Relaxed crystal structures

AgNb2S4 (P3m1), relaxed in rev-vdW-DF2:
{"group": "P3m1", "cell": {"a": 3.361, "c": 13.387}, "sites": [["Ag", "1a", 0, 0, 0], ["Nb", "1a", 0, 0, 0.2561], ["Nb", "1b", "1/3", "2/3", 0.7034], ["S", "1a", 0, 0, 0.5898], ["S", "1a", 0, 0, 0.8198], ["S", "1b", "1/3", "2/3", 0.1385], ["S", "1b", "1/3", "2/3", 0.3702]]}

NbS2 (P63/mmc), relaxed in rev-vdW-DF2:
{"group": "P6_3/mmc", "cell": {"a": 3.327, "c": 11.832}, "sites": [["Nb", "2b", 0, 0, 0.25], ["S", "4f", "1/3", "2/3", 0.1176]]}

SnNbS2 (P63/mmc), relaxed in rev-vdW-DF2:
{"group": "P6_3/mmc", "cell": {"a": 3.332, "c": 17.456}, "sites": [["Sn", "2a", 0, 0, 0], ["Nb", "2c", "1/3", "2/3", 0.25], ["S", "4e", 0, 0, 0.1606]]}

InNbS2 (P-6m2), relaxed in rev-vdW-DF2:
{"group": "P-6m2", "cell": {"a": 3.311, "c": 8.779}, "sites": [["In", "1a", 0, 0, 0], ["Nb", "1d", "1/3", "2/3", 0.5], ["S", "2g", 0, 0, 0.3213]]}

BiNbS2 (P-6m2), relaxed in rev-vdW-DF2:
{"group": "P-6m2", "cell": {"a": 3.386, "c": 8.772}, "sites": [["Bi", "1a", 0, 0, 0], ["Nb", "1d", "1/3", "2/3", 0.5], ["S", "2g", 0, 0, 0.325]]}

PbNbS2 (P63/mmc), relaxed in rev-vdW-DF2:
{"group": "P6_3/mmc", "cell": {"a": 3.367, "c": 17.889}, "sites": [["Pb", "2a", 0, 0, 0], ["Nb", "2c", "1/3", "2/3", 0.25], ["S", "4e", 0, 0, 0.1636]]}

In3NbS2 (P-6m2), relaxed in rev-vdW-DF2:
{"group": "P-6m2", "cell": {"a": 3.331, "c": 14.307}, "sites": [["In", "1e", "2/3", "1/3", 0], ["In", "2g", 0, 0, 0.2], ["Nb", "1d", "1/3", "2/3", 0.5], ["S", "2g", 0, 0, 0.3912]]}

In2NbS2 (R3m), relaxed in optB88-vdW:
{"group": "R3m", "cell": {"a": 3.347, "c": 35.128}, "sites": [["In", "3a", 0, 0, 0.1252], ["In", "3a", 0, 0, 0.8781], ["Nb", "3a", 0, 0, 0.3349], ["S", "3a", 0, 0, 0.0461], ["S", "3a", 0, 0, 0.9569]]}

NbS3 (P21/m), relaxed in rev-vdW-DF2:
{"group": "P2_1/m", "cell": {"a": 4.908, "b": 3.336, "c": 8.943, "beta": 98.02}, "sites": [["Nb", "2e", 0.2917, 0.25, 0.6638], ["S", "2e", 0.7628, 0.25, 0.5505], ["S", "2e", 0.4283, 0.25, 0.1694], ["S", "2e", 0.9024, 0.25, 0.1684]]}

TiNbS6 (Pm), relaxed in rev-vdW-DF2:
{"group": "Pm", "cell": {"a": 4.918, "b": 3.362, "c": 8.878, "beta": 97.3}, "sites": [["Nb", "1a", 0.289, 0, 0.66], ["Ti", "1b", 0.7162, 0.5, 0.3432], ["S", "1a", 0.7638, 0, 0.5494], ["S", "1b", 0.2399, 0.5, 0.4473], ["S", "1a", 0.4649, 0, 0.1754], ["S", "1a", 0.8828, 0, 0.1703], ["S", "1b", 0.5613, 0.5, 0.8294], ["S", "1b", 0.0966, 0.5, 0.8308]]}

TaNbS6 (Pm), relaxed in PBE:
{"group": "Pm", "cell": {"a": 4.939, "b": 3.362, "c": 9.737, "beta": 97.84}, "sites": [["Nb", "1a", 0.2917, 0, 0.652], ["Ta", "1b", 0.7095, 0.5, 0.3466], ["S", "1a", 0.7624, 0, 0.5435], ["S", "1b", 0.239, 0.5, 0.4559], ["S", "1a", 0.4254, 0, 0.2011], ["S", "1a", 0.9154, 0, 0.2011], ["S", "1b", 0.5695, 0.5, 0.8041], ["S", "1b", 0.0954, 0.5, 0.804]]}

Nb2Se3S3 (Pm), relaxed in PBE:
{"group": "Pm", "cell": {"a": 5.125, "b": 3.422, "c": 10.078, "beta": 96.97}, "sites": [["Nb", "1a", 0.291, 0, 0.645], ["Nb", "1b", 0.7285, 0.5, 0.3616], ["S", "1a", 0.7706, 0, 0.5476], ["S", "1b", 0.2506, 0.5, 0.4581], ["Se", "1a", 0.4474, 0, 0.1994], ["Se", "1a", 0.9315, 0, 0.1989], ["Se", "1b", 0.5756, 0.5, 0.8044], ["S", "1b", 0.1011, 0.5, 0.7931]]}

Nb2Se3S3 (Pm), relaxed in rev-vdW-DF2:
{"group": "Pm", "cell": {"a": 5.121, "b": 3.399, "c": 9.165, "beta": 97.29}, "sites": [["Nb", "1a", 0.291, 0, 0.654], ["Nb", "1b", 0.7245, 0.5, 0.3423], ["S", "1a", 0.7693, 0, 0.5475], ["S", "1b", 0.2477, 0.5, 0.448], ["Se", "1a", 0.439, 0, 0.166], ["Se", "1a", 0.928, 0, 0.1645], ["Se", "1b", 0.5821, 0.5, 0.827], ["S", "1b", 0.1014, 0.5, 0.8171]]}

TiNbSe3S3 (Pm), relaxed in optB88-vdW:
{"group": "Pm", "cell": {"a": 5.12, "b": 3.453, "c": 9.131, "beta": 96.37}, "sites": [["Nb", "1a", 0.291, 0, 0.654], ["Ti", "1b", 0.7335, 0.5, 0.3458], ["S", "1a", 0.7718, 0, 0.5446], ["S", "1b", 0.2539, 0.5, 0.4513], ["Se", "1a", 0.4592, 0, 0.1756], ["Se", "1a", 0.9356, 0, 0.1711], ["Se", "1b", 0.576, 0.5, 0.8277], ["S", "1b", 0.0958, 0.5, 0.8161]]}

TaNbS6 (Pm), relaxed in rev-vdW-DF2:
{"group": "Pm", "cell": {"a": 4.961, "b": 3.338, "c": 8.802, "beta": 97.75}, "sites": [["Nb", "1a", 0.2917, 0, 0.6638], ["Ta", "1b", 0.7101, 0.5, 0.325], ["S", "1a", 0.7624, 0, 0.5424], ["S", "1b", 0.2393, 0.5, 0.4456], ["S", "1a", 0.4254, 0, 0.1661], ["S", "1a", 0.9183, 0, 0.1654], ["S", "1b", 0.5753, 0.5, 0.8257], ["S", "1b", 0.0863, 0.5, 0.8265]]}
